Relaxed point defects in MoSeS (P-3m1)

Each is one defect in a periodic cell, named by the atoms that it adds and removes. Nearby atoms may have rearranged, and its site needn't be the most stable one. Unless it was free, the lattice is the bulk crystal's, which may come from another functional.

As in place of one Se atom (AsMo38S38Se37, charge -1), relaxed in r2SCAN+rVV10:
114
Lattice="-11.3452 -8.4216 0 -12.9659 5.6144 0 -6.483 0 -12.8705" pbc="T T T"
S -21.064 -6.55 -11.332
S -17.821 -6.538 -11.338
S -14.577 -6.549 -11.332
S -25.915 -3.736 -11.332
S -22.675 -3.736 -11.33
S -19.434 -3.724 -11.332
S -16.209 -3.726 -11.332
S -12.967 -3.737 -11.33
S -24.302 -0.928 -11.33
S -21.061 -0.92 -11.329
S -17.822 -0.915 -11.331
S -14.586 -0.925 -11.331
S -11.347 -0.93 -11.333
S -8.108 -0.922 -11.333
S -22.689 1.882 -11.33
S -19.443 1.892 -11.33
S -16.197 1.888 -11.331
S -12.956 1.877 -11.331
S -17.81 4.695 -11.333
Mo -22.68 -5.608 -9.813
Mo -19.435 -5.607 -9.821
Mo -16.206 -5.608 -9.821
Mo -12.959 -5.609 -9.812
Mo -27.534 -2.802 -9.81
Mo -24.296 -2.8 -9.81
Mo -21.057 -2.794 -9.812
Mo -17.821 -2.784 -9.809
Mo -14.585 -2.796 -9.812
Mo -11.345 -2.8 -9.811
Mo -22.683 0.012 -9.809
Mo -19.441 0.02 -9.81
Mo -16.201 0.018 -9.81
Mo -12.964 0.007 -9.81
Mo -9.728 0.004 -9.81
Mo -6.476 0.019 -9.823
Mo -21.067 2.822 -9.813
Mo -17.818 2.825 -9.813
Mo -14.573 2.816 -9.81
As -17.822 -6.54 -8.081
Se -14.599 -6.543 -8.122
Se -25.92 -3.735 -8.119
Se -22.674 -3.739 -8.121
Se -19.432 -3.748 -8.121
Se -16.214 -3.749 -8.121
Se -12.97 -3.74 -8.121
Se -9.72 -3.729 -8.119
Se -24.307 -0.929 -8.119
Se -21.06 -0.926 -8.119
Se -17.823 -0.92 -8.118
Se -14.588 -0.93 -8.118
Se -11.344 -0.93 -8.118
Se -8.09 -0.907 -8.122
Se -19.444 1.894 -8.121
Se -16.202 1.89 -8.119
Se -12.954 1.877 -8.118
Se -9.699 1.878 -8.121
Se -17.83 4.708 -8.121
Se -21.073 -4.68 -4.75
Se -17.831 -4.678 -4.752
Se -8.108 0.933 -4.752
Se -4.863 0.933 -4.751
Se -12.969 -7.488 -4.748
Se -14.589 -4.68 -4.75
Se -11.348 -4.68 -4.748
Se -22.693 -1.873 -4.748
Se -19.451 -1.873 -4.748
Se -16.21 -1.873 -4.747
Se -12.968 -1.873 -4.747
Se -9.727 -1.873 -4.748
Se -6.486 -1.874 -4.75
Se -21.072 0.934 -4.748
Se -17.831 0.933 -4.747
Se -14.59 0.934 -4.747
Se -11.348 0.934 -4.748
Se -16.21 3.741 -4.748
Se -12.969 3.742 -4.748
Mo -16.213 -5.618 -3.059
Mo -12.97 -5.617 -3.055
Mo -9.728 -5.617 -3.054
Mo -24.316 -2.81 -3.054
Mo -21.074 -2.81 -3.055
Mo -17.832 -2.81 -3.053
Mo -14.591 -2.811 -3.055
Mo -11.349 -2.81 -3.054
Mo -8.108 -2.81 -3.055
Mo -19.453 -0.003 -3.054
Mo -16.211 -0.003 -3.053
Mo -12.97 -0.003 -3.054
Mo -9.729 -0.003 -3.054
Mo -6.487 -0.002 -3.059
Mo -3.246 -0.003 -3.053
Mo -17.833 2.804 -3.055
Mo -14.591 2.805 -3.054
Mo -11.349 2.805 -3.055
Mo -8.107 2.804 -3.059
S -12.97 -7.488 -1.533
S -17.832 -4.683 -1.535
S -14.592 -4.683 -1.535
S -11.349 -4.681 -1.533
S -8.107 -4.681 -1.532
S -22.694 -1.875 -1.533
S -19.453 -1.875 -1.533
S -16.211 -1.875 -1.532
S -12.969 -1.874 -1.533
S -9.728 -1.874 -1.533
S -6.487 -1.873 -1.535
S -17.832 0.933 -1.533
S -14.59 0.933 -1.532
S -11.349 0.934 -1.534
S -8.106 0.934 -1.535
S -4.868 0.934 -1.535
S -16.212 3.74 -1.533
S -12.969 3.74 -1.533
S -9.726 3.739 -1.536

One Se vacancy (Mo24S24Se23), relaxed in r2SCAN+rVV10:
71
Lattice="-9.7245 -5.6144 0 9.7245 -5.6144 0 0 0 12.8705" pbc="T T T"
S 0 -9.357 1.483
S -3.227 -9.336 1.571
S 3.227 -9.336 1.571
S -4.862 -6.55 1.606
S -1.632 -6.573 1.571
S 1.632 -6.573 1.571
S 4.862 -6.55 1.606
S -3.241 -3.743 1.611
S 0 -3.743 1.606
S 3.241 -3.743 1.611
S -1.595 -0.934 1.571
S 1.595 -0.934 1.571
Mo 0 -11.144 3.046
Mo -1.548 -8.464 3.046
Mo 1.548 -8.464 3.046
Mo -4.849 -8.423 3.124
Mo 4.849 -8.423 3.124
Mo -6.513 -5.597 3.095
Mo -3.234 -5.625 3.124
Mo 0 -5.649 3.095
Mo 3.234 -5.625 3.124
Mo 6.513 -5.597 3.095
Mo -1.615 -2.795 3.124
Mo 1.615 -2.795 3.124
Se -3.144 -9.355 4.781
Se 3.144 -9.355 4.781
Se -1.574 -6.636 4.781
Se 1.574 -6.636 4.781
Se -8.154 -6.467 4.781
Se -4.881 -6.539 4.798
Se 4.881 -6.539 4.798
Se 8.154 -6.467 4.781
Se 0 -3.764 4.798
Se -3.241 -3.743 4.812
Se 3.241 -3.743 4.812
Se -1.616 -10.291 8.147
Se 1.616 -10.291 8.147
Se -3.241 -7.486 8.149
Se 0 -7.491 8.147
Se 3.241 -7.486 8.149
Se -4.863 -4.678 8.149
Se -1.621 -4.68 8.149
Se 1.621 -4.68 8.149
Se 4.863 -4.678 8.149
Se -3.24 -1.871 8.149
Se 0 -1.871 8.149
Se 3.24 -1.871 8.149
Mo -1.62 -8.422 9.841
Mo 1.62 -8.422 9.841
Mo -6.484 -5.614 9.837
Mo -3.242 -5.614 9.839
Mo 0 -5.616 9.837
Mo 3.242 -5.614 9.839
Mo 6.484 -5.614 9.837
Mo -4.862 -2.807 9.839
Mo -1.621 -2.808 9.839
Mo 1.621 -2.808 9.839
Mo 4.862 -2.807 9.839
Mo 0 0 9.841
S -3.243 -7.485 11.36
S 0 -7.484 11.36
S 3.243 -7.485 11.36
S -8.102 -4.68 11.36
S -4.863 -4.679 11.36
S -1.62 -4.679 11.36
S 1.62 -4.679 11.36
S 4.863 -4.679 11.36
S 8.102 -4.68 11.36
S -3.241 -1.871 11.36
S 0 -1.873 11.36
S 3.241 -1.871 11.36
